Relaxed structures from a DFT study of interstitial H in amorphous InGaZnO4

They can include metastable forms and reference structures, such as a clean host or a free molecule. Learned potentials proposed many of the starting structures, and made any amorphous part.

A periodic cell (Ga24HIn24O96Zn24, charge +1), relaxed in r2SCAN:
169
Lattice="12.9211 0 0 0 12.9211 0 0 0 12.9211" pbc="T T T"
O 10.685 6.887 0.009
O 3.562 12.327 0.045
Zn 11.89 5.267 0.126
O 8.278 3.611 0.307
Ga 8.889 6.973 0.301
O 9.051 11.497 0.264
In 3.697 4.709 0.485
O 2.793 6.743 0.495
O 5.84 7.65 0.455
Ga 10.016 0.092 0.618
Ga 4.085 8.149 0.788
O 1.221 11.217 0.842
O 5.816 4.816 1.15
O 11.361 9.733 1.064
O 6.43 1.433 1.153
O 3.453 2.48 1.314
O 0.522 2.622 1.428
In 7.633 10.071 1.361
O 9.617 1.643 1.487
In 12.123 7.861 1.497
Ga 12.487 11.066 1.532
O 12.877 5.897 1.612
O 11.5 12.65 1.618
Ga 7.909 2.395 1.669
O 3.734 9.712 1.658
O 8.098 6.522 1.889
Ga 6.191 6.47 1.99
In 2.905 11.56 2.014
In 11.466 2.719 2.053
Ga 1.994 3.191 2.322
Zn 1.678 6.526 2.337
Zn 4.878 1.509 2.37
O 2.845 4.863 2.419
O 4.51 7.286 2.587
O 0.933 8.456 2.618
O 6.182 10.025 2.829
O 10.765 4.432 2.92
O 3.733 0.118 3.123
Zn 9.399 5.725 3.131
O 8.875 10.051 3.056
O 10.743 7.333 3.165
O 8.084 2.914 3.382
O 12.552 10.959 3.395
Zn 12.22 5.444 3.69
In 4.207 9.182 3.653
O 4.958 2.815 3.768
O 11.562 1.774 3.947
O 6.187 5.899 3.924
Ga 9.851 8.726 3.917
In 11.286 12.594 3.851
Zn 3.956 5.958 3.959
Ga 0.848 9.7 3.975
O 2.51 10.612 3.991
O 9.159 0.204 4.062
O 1.871 2.739 4.085
O 1.025 6.073 4.213
Ga 7.232 9.734 4.297
Zn 9.6 2.157 4.36
In 6.615 3.881 4.386
O 8.16 8.17 4.637
Ga 3.521 3.016 4.895
O 8.639 5.323 4.971
In 2.907 12.722 4.999
O 0.885 0.228 5.145
O 3.331 7.664 5.099
Ga 7.386 6.663 5.191
Ga 7.862 12.745 5.249
O 5.499 9.428 5.297
In 0.201 2.432 5.352
O 10.627 9.496 5.381
O 6.1 0.165 5.476
O 12.022 4.333 5.492
O 3.842 4.739 5.451
Ga 1.55 7.247 5.46
O 0.565 8.814 5.628
O 7.751 10.881 5.677
O 11.238 12.375 5.911
O 3.555 1.586 6.076
O 9.546 2.716 6.194
O 6.365 3.469 6.366
In 10.101 4.723 6.458
In 9.776 11.066 6.5
Zn 4.682 7.998 6.569
In 5.599 11.181 6.616
O 3.542 11.603 6.621
Ga 12.878 12.628 6.671
O 6.488 6.899 6.782
In 11.754 8.541 6.91
In 5.655 1.609 6.983
O 1.584 3.582 6.983
O 10.536 6.841 7.023
O 8.619 12.855 7.012
Zn 0.071 4.915 7.081
O 1.274 6.464 7.169
O 0.024 1.459 7.278
In 3.035 5.105 7.305
Zn 6.646 5.019 7.449
Ga 9.075 1.643 7.548
O 0.437 11.167 7.636
Zn 2.262 10.712 7.651
Zn 2.34 1.955 7.761
O 3.918 6.875 8.002
O 5.451 9.588 8.007
O 8.588 5.108 8.069
O 10.691 10.099 8.071
O 11.507 4.329 8.225
O 5.753 12.609 8.212
Zn 6.678 8.148 8.385
O 7.512 1.981 8.53
O 4.343 2.067 8.538
Ga 9.404 6.748 8.499
Zn 12.033 2.399 8.633
Zn 1.698 7.69 8.729
O 2.716 9.31 8.828
O 10.286 1.549 8.905
O 8.453 8.275 8.944
O 12.715 8.356 8.945
O 2.119 0.541 9.121
Zn 7.347 0.101 9.223
O 5.99 4.926 9.222
O 3.123 4.433 9.319
In 12.386 10.44 9.428
In 4.167 0.172 9.542
Zn 7.929 3.699 9.531
Zn 9.387 9.848 9.51
Ga 4.374 9.552 9.552
O 8.917 11.83 9.922
O 11.942 12.521 9.902
In 4.451 6.295 9.967
O 10.319 6.383 10.029
In 4.839 3.355 10.101
Ga 11.204 4.654 10.052
Ga 10.267 0.239 10.16
O 5.524 8.161 10.224
Ga 0.789 0.042 10.299
O 12.722 3.159 10.305
O 2.242 6.673 10.423
In 1.418 4.604 10.503
O 4.138 11.162 10.475
O 9.618 3.811 10.616
O 1.091 11.142 10.555
O 10.844 9.583 10.815
In 11.757 7.619 10.902
O 12.529 5.582 11.132
O 6.542 12.897 11.082
O 4.357 1.574 11.238
O 6.738 3.147 11.175
H 8.51 5.76 11.211
O 4.831 5.002 11.643
Zn 7.906 11.66 11.633
O 9.924 0.997 11.846
Zn 6.576 8.54 11.842
O 0.944 0.906 11.897
O 7.854 6.041 11.88
Ga 1.927 7.582 11.996
O 3.278 8.89 11.997
In 2.367 10.737 12.041
Zn 5.185 11.73 12.099
Zn 6.206 1.534 12.161
Ga 9.662 2.891 12.195
O 2.136 3.665 12.203
Zn 0.139 2.641 12.293
O 0.274 8.203 12.318
Ga 6.714 4.562 12.435
O 6.543 10.453 12.463
In 2.79 1.477 12.575
Zn 10.133 9.846 12.571
O 8.478 8.724 12.791
O 11.303 3.403 12.912

A periodic cell (Ga24HIn24O96Zn24, charge +1), relaxed in HSE06:
169
Lattice="12.9211 0 0 0 12.9211 0 0 0 12.9211" pbc="T T T"
O 10.672 6.898 0.011
O 3.557 12.315 0.041
Zn 11.877 5.283 0.121
O 8.266 3.581 0.289
Ga 8.879 6.981 0.308
O 9.056 11.502 0.268
In 3.69 4.719 0.475
O 2.795 6.748 0.499
O 5.82 7.64 0.457
Ga 10.02 0.095 0.618
Ga 4.077 8.148 0.81
O 1.228 11.223 0.856
O 11.384 9.734 1.047
O 5.801 4.819 1.127
O 6.429 1.438 1.155
O 3.437 2.459 1.31
O 0.511 2.631 1.433
In 7.639 10.089 1.368
O 9.623 1.643 1.49
In 12.107 7.865 1.504
Ga 12.493 11.066 1.54
O 12.857 5.911 1.613
O 11.496 12.641 1.616
Ga 7.913 2.388 1.67
O 3.736 9.702 1.691
O 8.087 6.501 1.882
Ga 6.186 6.458 1.987
In 2.912 11.545 2.018
In 11.466 2.729 2.054
Ga 1.995 3.183 2.316
Zn 1.658 6.521 2.33
Zn 4.869 1.503 2.373
O 2.837 4.856 2.398
O 4.523 7.283 2.606
O 0.904 8.459 2.623
O 6.192 10.039 2.823
O 10.768 4.428 2.919
O 3.733 0.095 3.126
Zn 9.398 5.72 3.137
O 8.875 10.052 3.058
O 10.724 7.342 3.156
O 8.075 2.924 3.378
O 12.546 10.971 3.398
Zn 12.22 5.446 3.693
In 4.207 9.182 3.667
O 4.938 2.815 3.77
In 11.27 12.603 3.831
O 11.566 1.772 3.937
O 6.197 5.866 3.922
Ga 9.829 8.72 3.92
Zn 3.953 5.95 3.966
Ga 0.836 9.704 3.975
O 2.5 10.602 3.988
O 9.159 0.214 4.067
O 1.863 2.752 4.083
O 1.029 6.083 4.214
Ga 7.225 9.741 4.294
Zn 9.599 2.167 4.365
In 6.596 3.857 4.384
O 8.13 8.162 4.607
Ga 3.507 3.018 4.902
O 8.659 5.338 4.987
In 2.913 12.724 4.996
O 3.328 7.67 5.101
O 0.911 0.244 5.16
Ga 7.384 6.652 5.182
In 0.196 2.43 5.344
O 5.495 9.45 5.291
Ga 7.877 12.735 5.259
O 10.6 9.458 5.399
O 6.123 0.165 5.504
O 12.017 4.325 5.493
O 3.828 4.735 5.465
Ga 1.547 7.254 5.461
O 0.547 8.809 5.626
O 7.761 10.878 5.674
O 11.257 12.331 5.873
O 3.567 1.586 6.073
O 9.549 2.717 6.204
O 6.367 3.461 6.36
In 10.102 4.718 6.468
In 9.79 11.054 6.487
Zn 4.685 7.994 6.568
In 5.597 11.19 6.617
O 3.549 11.598 6.597
Ga 12.873 12.638 6.657
O 6.49 6.896 6.772
In 11.746 8.532 6.915
In 5.658 1.612 6.986
O 1.591 3.578 6.982
O 10.551 6.83 7.043
O 8.656 12.841 7.002
Zn 0.076 4.907 7.071
O 1.277 6.464 7.165
O 12.902 1.469 7.252
In 3.024 5.108 7.311
Ga 9.093 1.626 7.547
Zn 6.651 5.015 7.451
Zn 2.258 10.724 7.636
O 0.442 11.205 7.653
Zn 2.363 1.963 7.759
O 3.917 6.863 8.002
O 5.474 9.594 7.997
O 8.59 5.105 8.081
O 10.702 10.106 8.062
O 11.51 4.335 8.227
O 5.746 12.613 8.217
Zn 6.691 8.148 8.38
O 7.532 1.967 8.524
O 4.359 2.068 8.542
Ga 9.414 6.738 8.51
Zn 12.029 2.409 8.632
Zn 1.704 7.696 8.732
O 2.735 9.312 8.793
O 10.292 1.533 8.912
O 8.465 8.268 8.938
O 12.719 8.371 8.941
O 2.127 0.545 9.12
Zn 7.337 0.102 9.236
O 5.96 4.93 9.21
O 3.101 4.428 9.318
In 12.391 10.445 9.423
In 4.168 0.182 9.543
Zn 7.948 3.678 9.534
Ga 4.383 9.565 9.525
Zn 9.405 9.844 9.502
O 8.917 11.833 9.934
O 11.948 12.512 9.927
In 4.45 6.3 9.959
O 10.338 6.384 10.031
In 4.826 3.369 10.096
Ga 11.218 4.655 10.053
Ga 10.273 0.231 10.168
O 5.506 8.171 10.221
Ga 0.8 0.034 10.293
O 12.736 3.173 10.301
O 2.253 6.68 10.431
In 1.425 4.61 10.521
O 4.143 11.168 10.453
O 9.634 3.809 10.621
O 1.096 11.138 10.555
O 10.852 9.577 10.812
In 11.766 7.622 10.896
O 12.537 5.585 11.13
O 6.541 12.905 11.096
O 4.351 1.58 11.229
O 6.722 3.163 11.162
H 8.517 5.749 11.226
O 4.814 5.006 11.631
Zn 7.906 11.674 11.646
O 0.968 0.912 11.881
O 9.931 0.997 11.85
O 7.862 6.03 11.889
Zn 6.542 8.556 11.861
Ga 1.932 7.588 12.002
O 3.256 8.912 12.035
In 2.354 10.749 12.049
Zn 5.181 11.721 12.081
Zn 6.205 1.551 12.158
Ga 9.674 2.89 12.197
O 2.141 3.671 12.21
Zn 0.145 2.64 12.293
O 0.271 8.182 12.308
Ga 6.71 4.564 12.428
O 6.549 10.461 12.474
In 2.8 1.47 12.569
Zn 10.135 9.835 12.574
O 8.47 8.732 12.816
O 11.305 3.407 12.917

A periodic cell (Ga24HIn24O96Zn24, charge -1), relaxed in r2SCAN:
169
Lattice="12.9211 0 0 0 12.9211 0 0 0 12.9211" pbc="T T T"
O 11.375 3.407 0.044
O 10.698 6.837 0.001
Zn 11.932 5.268 0.125
O 3.606 12.302 0.079
Ga 8.869 6.846 0.185
O 9.052 11.505 0.243
O 8.308 3.69 0.288
In 3.714 4.695 0.494
O 2.827 6.733 0.519
Ga 9.997 0.083 0.642
O 5.924 7.866 0.659
Ga 4.094 8.168 0.84
O 1.216 11.27 0.881
O 11.406 9.735 1.005
O 6.443 1.479 1.131
O 5.808 4.859 1.114
O 3.482 2.45 1.331
In 7.478 9.841 1.268
O 9.613 1.686 1.451
O 0.565 2.542 1.457
In 12.094 7.85 1.498
Ga 7.909 2.465 1.631
O 12.875 5.884 1.645
Ga 12.471 11.085 1.552
O 3.633 9.685 1.728
O 11.475 12.661 1.669
O 8.135 6.49 1.874
Ga 6.222 6.467 2.008
In 11.514 2.655 2.074
In 2.899 11.565 2.062
Ga 2.026 3.151 2.342
Zn 1.683 6.518 2.343
Zn 4.908 1.481 2.38
O 2.838 4.834 2.422
O 4.485 7.262 2.628
O 0.904 8.433 2.634
O 6.091 10.074 2.789
O 8.809 9.934 2.931
O 10.769 4.35 2.972
Zn 9.413 5.678 3.095
O 3.739 0.114 3.167
O 10.753 7.298 3.18
O 8.088 2.955 3.352
O 12.494 10.91 3.411
Zn 12.23 5.415 3.69
In 4.171 9.164 3.706
O 4.961 2.804 3.766
O 6.189 5.865 3.918
Ga 9.802 8.685 3.894
In 11.245 12.544 3.933
O 9.175 0.263 3.996
O 11.594 1.728 3.976
Zn 3.941 5.937 3.974
Ga 0.808 9.673 3.995
O 2.461 10.6 4.033
O 1.897 2.686 4.1
O 1.044 6.045 4.218
Ga 7.199 9.736 4.193
Zn 9.631 2.208 4.306
In 6.618 3.855 4.402
O 8.101 8.159 4.592
Ga 3.542 2.973 4.919
O 8.656 5.308 4.967
In 2.897 12.699 5.048
O 3.318 7.656 5.146
O 0.858 0.162 5.164
Ga 7.389 6.637 5.165
Ga 7.899 12.791 5.198
O 5.527 9.387 5.284
In 0.228 2.374 5.377
O 10.515 9.396 5.416
O 6.144 0.24 5.462
O 12.038 4.309 5.494
O 3.831 4.711 5.456
Ga 1.537 7.222 5.478
O 7.702 10.948 5.487
O 0.506 8.761 5.635
O 11.17 12.177 5.968
O 3.578 1.559 6.11
O 9.551 2.69 6.159
O 6.353 3.484 6.377
In 10.117 4.685 6.45
Zn 4.684 7.996 6.639
In 9.587 10.883 6.645
In 5.708 11.141 6.62
O 3.64 11.551 6.586
Ga 12.811 12.551 6.685
O 6.554 6.917 6.779
In 11.701 8.462 6.931
In 5.738 1.591 7.017
O 1.589 3.502 6.961
O 8.618 12.852 6.972
Zn 0.093 4.86 7.084
O 10.388 6.81 7.08
O 1.255 6.416 7.167
O 12.877 1.397 7.261
In 3.026 5.06 7.311
Ga 9.111 1.613 7.527
Zn 6.681 5.024 7.474
Zn 2.391 10.716 7.689
O 0.589 11.224 7.699
Zn 2.441 1.957 7.824
O 3.82 6.857 8.001
Zn 7.096 8.468 7.977
O 5.392 9.476 7.952
O 8.603 4.89 8.099
O 8.216 9.985 8.085
O 10.926 10.081 8.069
O 11.539 4.311 8.226
O 5.803 12.556 8.209
O 7.547 1.93 8.525
O 4.427 2.027 8.566
Zn 12.079 2.387 8.633
Ga 9.302 6.548 8.583
Zn 1.767 7.658 8.725
O 10.315 1.582 8.891
O 2.737 9.313 8.901
O 12.789 8.289 8.988
H 8.132 7.532 9.057
Zn 7.444 12.905 9.15
O 2.216 0.547 9.173
O 5.867 4.941 9.155
O 3.05 4.308 9.281
In 12.501 10.403 9.418
Zn 9.481 10.048 9.471
In 4.291 0.159 9.612
Zn 8.043 3.578 9.597
Ga 4.44 9.519 9.573
In 4.492 6.341 9.94
O 12.005 12.544 9.87
O 10.409 6.357 9.989
O 9.004 11.995 10.009
In 4.837 3.377 10.104
Ga 11.259 4.626 10.067
Ga 10.366 0.331 10.204
Ga 0.843 0.038 10.287
O 12.752 3.136 10.312
O 5.472 8.156 10.322
O 2.294 6.64 10.449
In 1.445 4.591 10.534
O 4.155 11.139 10.485
O 9.724 3.737 10.639
O 1.102 11.142 10.624
O 10.806 9.566 10.789
In 11.777 7.617 10.894
O 12.572 5.567 11.149
O 6.496 12.892 11.051
O 6.761 3.194 11.155
O 4.374 1.614 11.271
O 4.786 5.006 11.619
Zn 7.894 11.654 11.623
Zn 6.706 8.164 11.803
O 0.98 0.89 11.902
O 10.049 1.044 11.896
O 7.623 6.229 11.881
Ga 1.956 7.561 12.011
Zn 6.24 1.552 12.127
O 3.273 8.89 12.073
In 2.386 10.735 12.092
Zn 5.216 11.648 12.118
O 2.128 3.651 12.249
Zn 0.171 2.619 12.307
Ga 9.725 2.913 12.262
O 0.291 8.163 12.328
Ga 6.74 4.683 12.364
O 6.579 10.374 12.355
In 2.815 1.452 12.596
Zn 10.101 9.857 12.573
O 8.545 8.66 12.757

A periodic cell (Ga24HIn24O96Zn24, charge -1), relaxed in HSE06:
169
Lattice="12.9211 0 0 0 12.9211 0 0 0 12.9211" pbc="T T T"
O 10.677 6.858 0.008
O 11.373 3.415 0.081
Zn 11.898 5.289 0.132
O 3.601 12.289 0.085
O 8.252 3.612 0.22
Ga 8.849 6.867 0.184
O 9.07 11.51 0.27
In 3.706 4.724 0.459
O 2.812 6.734 0.515
O 5.863 7.79 0.612
Ga 10.026 0.087 0.66
Ga 4.076 8.159 0.85
O 1.227 11.262 0.9
O 5.78 4.857 1.036
O 11.43 9.732 1.005
O 6.425 1.488 1.113
O 3.478 2.429 1.323
In 7.587 9.976 1.296
O 9.621 1.701 1.434
O 0.568 2.561 1.464
In 12.076 7.845 1.514
Ga 7.897 2.448 1.627
Ga 12.489 11.069 1.582
O 12.845 5.888 1.657
O 3.655 9.678 1.747
O 11.487 12.644 1.686
O 8.116 6.433 1.846
Ga 6.207 6.45 1.979
In 11.534 2.677 2.099
In 2.898 11.54 2.084
Ga 2.05 3.149 2.332
Zn 1.66 6.504 2.339
Zn 4.887 1.487 2.394
O 2.849 4.834 2.396
O 4.495 7.254 2.643
O 0.874 8.432 2.635
O 6.145 10.082 2.752
O 10.758 4.335 3
O 8.863 9.973 2.979
Zn 9.4 5.672 3.109
O 3.746 0.081 3.175
O 10.731 7.297 3.174
O 8.069 2.971 3.336
O 12.499 10.909 3.434
Zn 12.227 5.415 3.715
In 4.161 9.149 3.711
O 4.903 2.813 3.786
O 6.206 5.823 3.895
Ga 9.793 8.669 3.914
In 11.245 12.556 3.926
O 9.185 0.29 3.994
O 11.608 1.727 3.975
Zn 3.944 5.923 3.987
Ga 0.802 9.65 4.014
O 2.453 10.568 4.032
O 1.901 2.684 4.084
O 1.059 6.043 4.213
Ga 7.195 9.733 4.186
Zn 9.633 2.246 4.31
In 6.574 3.819 4.391
O 8.066 8.133 4.529
Ga 3.493 3.01 4.978
O 8.689 5.33 5.001
O 3.322 7.655 5.148
In 2.916 12.747 5.058
O 0.892 0.187 5.193
Ga 7.382 6.615 5.152
Ga 7.931 12.764 5.195
O 5.524 9.409 5.252
In 0.247 2.379 5.379
O 6.181 0.218 5.475
O 12.035 4.32 5.504
O 3.867 4.734 5.513
Ga 1.554 7.181 5.505
O 10.496 9.321 5.458
O 7.718 10.928 5.485
O 0.497 8.714 5.647
O 11.198 12.117 5.932
O 3.622 1.572 6.126
O 9.58 2.703 6.176
O 6.438 3.434 6.362
In 10.139 4.692 6.474
O 3.653 11.549 6.544
Zn 4.673 8.009 6.636
In 9.615 10.85 6.635
In 5.709 11.157 6.591
Ga 12.808 12.572 6.679
O 1.65 3.483 6.825
O 6.549 6.909 6.766
O 8.678 12.821 6.943
In 5.742 1.581 6.998
In 11.702 8.428 6.959
Zn 0.162 4.803 7.074
O 10.373 6.789 7.135
O 12.769 1.417 7.228
O 1.292 6.37 7.176
In 3.159 5.06 7.42
Ga 9.147 1.576 7.501
Zn 6.683 4.984 7.492
Zn 2.397 10.758 7.668
O 0.601 11.272 7.714
Zn 2.486 2.083 7.927
Zn 7.116 8.475 7.927
O 5.41 9.493 7.921
O 3.711 6.988 8.045
O 8.268 9.952 8.066
O 10.967 10.08 8.068
O 11.561 4.319 8.238
O 8.545 4.874 8.176
O 5.808 12.534 8.209
O 7.584 1.881 8.5
O 4.494 2.003 8.581
Ga 9.284 6.525 8.628
Zn 12.057 2.387 8.653
Zn 1.798 7.686 8.699
O 5.274 4.938 8.755
O 10.289 1.579 8.919
O 2.735 9.387 8.922
O 12.81 8.293 8.988
H 8.107 7.514 9.081
O 2.229 0.57 9.184
O 2.78 3.999 9.216
Zn 7.436 12.899 9.163
In 12.536 10.407 9.407
Ga 4.456 9.582 9.531
Zn 9.515 10.058 9.461
In 4.299 0.174 9.607
Zn 8.16 3.435 9.6
O 12.022 12.547 9.874
O 10.415 6.342 10.01
In 4.479 6.476 9.959
O 9.011 11.986 10.024
In 4.717 3.417 10.085
Ga 11.27 4.614 10.08
Ga 10.381 0.312 10.211
Ga 0.86 0.041 10.289
O 5.492 8.234 10.32
O 12.706 3.126 10.355
O 2.307 6.6 10.453
O 4.191 11.173 10.485
In 1.403 4.58 10.578
O 1.101 11.152 10.648
O 9.756 3.711 10.678
O 10.826 9.555 10.786
In 11.787 7.614 10.876
O 6.701 3.296 11.026
O 6.526 0.019 11.081
O 12.564 5.568 11.163
O 4.368 1.639 11.268
O 4.755 5.063 11.526
Zn 7.911 11.702 11.65
O 1.004 0.896 11.901
O 10.078 1.016 11.908
O 7.632 6.251 11.855
Zn 6.691 8.274 11.851
Ga 1.95 7.554 12.002
Zn 6.235 1.642 12.092
O 3.242 8.895 12.09
In 2.385 10.743 12.105
Zn 5.233 11.68 12.123
Zn 0.164 2.598 12.334
Ga 9.751 2.881 12.297
O 2.157 3.664 12.263
Ga 6.753 4.709 12.319
O 0.284 8.136 12.308
O 6.606 10.412 12.395
In 2.83 1.438 12.599
Zn 10.134 9.832 12.569
O 8.54 8.689 12.812

A periodic cell (Ga24HIn24O96Zn24, charge +1), relaxed in r2SCAN:
169
Lattice="12.9211 0 0 0 12.9211 0 0 0 12.9211" pbc="T T T"
Zn 11.901 5.255 0.134
O 3.613 12.315 0.053
O 8.335 3.692 0.294
Ga 8.885 6.888 0.26
O 9.05 11.484 0.252
In 3.74 4.706 0.48
O 2.876 6.76 0.487
Ga 9.986 0.078 0.614
O 5.965 7.85 0.615
Ga 4.143 8.179 0.798
O 1.243 11.257 0.843
O 11.421 9.731 1.032
O 6.457 1.494 1.147
O 5.844 4.88 1.105
O 3.478 2.486 1.302
In 7.462 9.849 1.297
O 9.623 1.67 1.443
O 0.545 2.592 1.441
In 12.143 7.862 1.503
Ga 12.503 11.09 1.518
Ga 7.93 2.469 1.64
O 0.007 5.912 1.576
O 11.488 12.659 1.617
O 3.692 9.704 1.671
O 8.144 6.522 1.915
In 11.482 2.693 2.041
Ga 6.234 6.479 2.018
In 2.929 11.574 2.022
Ga 2.018 3.19 2.314
Zn 1.716 6.537 2.328
Zn 4.909 1.506 2.358
O 2.86 4.863 2.403
O 4.525 7.278 2.606
O 0.956 8.447 2.63
O 10.82 4.443 2.866
O 6.116 10.055 2.862
O 8.792 9.957 2.972
O 3.749 0.135 3.128
Zn 9.435 5.709 3.131
O 10.774 7.334 3.169
O 8.129 2.955 3.364
O 12.563 10.962 3.381
Zn 12.255 5.433 3.675
In 4.202 9.178 3.67
O 4.979 2.816 3.753
In 11.299 12.591 3.847
O 11.57 1.772 3.946
O 6.214 5.888 3.936
Ga 9.827 8.716 3.883
Zn 3.963 5.952 3.958
Ga 0.859 9.708 3.969
O 2.52 10.621 4.004
O 9.167 0.197 4.055
O 1.894 2.739 4.078
O 1.049 6.057 4.207
Ga 7.229 9.731 4.278
Zn 9.605 2.14 4.361
In 6.635 3.869 4.379
O 8.162 8.176 4.677
Ga 3.546 3.002 4.885
O 8.68 5.332 4.978
In 2.934 12.71 5.008
O 0.906 0.209 5.129
O 3.327 7.658 5.099
Ga 7.405 6.654 5.201
Ga 7.858 12.741 5.234
In 0.226 2.416 5.34
O 5.498 9.413 5.329
O 3.869 4.725 5.445
O 10.608 9.498 5.352
O 6.097 0.155 5.477
O 12.032 4.32 5.487
Ga 1.546 7.246 5.453
O 0.558 8.81 5.618
O 7.755 10.881 5.655
O 11.259 12.357 5.906
O 3.571 1.582 6.075
O 9.559 2.7 6.195
O 6.401 3.435 6.353
In 10.119 4.698 6.454
In 9.773 11.069 6.49
Zn 4.689 7.994 6.566
In 5.612 11.168 6.639
O 3.555 11.608 6.647
Ga 12.905 12.595 6.655
O 6.509 6.878 6.798
In 11.753 8.563 6.888
In 5.67 1.593 6.993
O 1.586 3.57 6.975
O 8.623 12.857 6.992
Zn 0.081 4.909 7.071
O 10.58 6.832 7.063
O 1.268 6.464 7.164
O 0.069 1.429 7.262
In 3.032 5.096 7.283
Zn 6.643 4.989 7.43
Ga 9.075 1.636 7.556
O 0.455 11.14 7.639
Zn 2.293 10.714 7.699
Zn 2.358 1.944 7.759
O 3.912 6.865 7.972
O 8.594 5.104 8.053
O 5.453 9.6 8.052
O 10.695 10.095 8.06
O 11.516 4.319 8.222
O 5.781 12.613 8.223
Ga 9.335 6.771 8.41
Zn 6.65 8.135 8.398
O 4.353 2.061 8.541
O 7.534 1.988 8.56
Zn 12.06 2.352 8.596
Zn 1.687 7.688 8.728
O 10.317 1.523 8.887
O 8.446 8.292 8.922
O 2.725 9.291 8.861
O 12.692 8.328 8.969
O 2.136 0.519 9.119
O 5.99 4.907 9.196
Zn 7.356 0.114 9.265
O 3.125 4.42 9.298
In 12.388 10.429 9.434
Zn 9.396 9.859 9.515
In 4.188 0.167 9.55
Zn 7.935 3.735 9.571
Ga 4.384 9.53 9.608
In 4.442 6.272 9.927
O 8.931 11.826 9.92
O 11.958 12.512 9.906
In 4.858 3.353 10.106
Ga 11.286 4.495 10.062
O 10.181 6.392 10.067
Ga 10.279 0.232 10.166
O 5.531 8.101 10.214
Ga 0.81 0.02 10.301
O 12.757 3.131 10.282
O 2.242 6.667 10.419
In 1.442 4.61 10.503
O 4.134 11.166 10.479
O 9.67 3.78 10.603
O 1.096 11.12 10.568
H 9.437 6.227 10.692
O 10.849 9.56 10.823
In 11.793 7.636 10.943
O 12.492 5.589 11.047
O 6.564 12.894 11.112
O 4.385 1.579 11.236
O 6.762 3.192 11.19
O 4.815 5.018 11.614
Zn 7.904 11.594 11.632
O 9.94 1.002 11.839
O 7.764 6.207 11.845
Zn 6.747 8.186 11.773
O 0.986 0.896 11.892
Ga 1.991 7.586 11.998
O 3.332 8.901 11.979
In 2.39 10.74 12.051
Zn 5.226 11.668 12.096
Zn 6.246 1.558 12.154
Ga 9.689 2.889 12.206
O 2.126 3.67 12.21
Zn 0.197 2.628 12.314
O 0.33 8.181 12.335
Ga 6.788 4.695 12.374
O 6.556 10.343 12.354
In 2.832 1.451 12.579
Zn 10.12 9.863 12.603
O 8.555 8.681 12.785
O 11.355 3.395 12.887
O 10.707 6.85 12.888
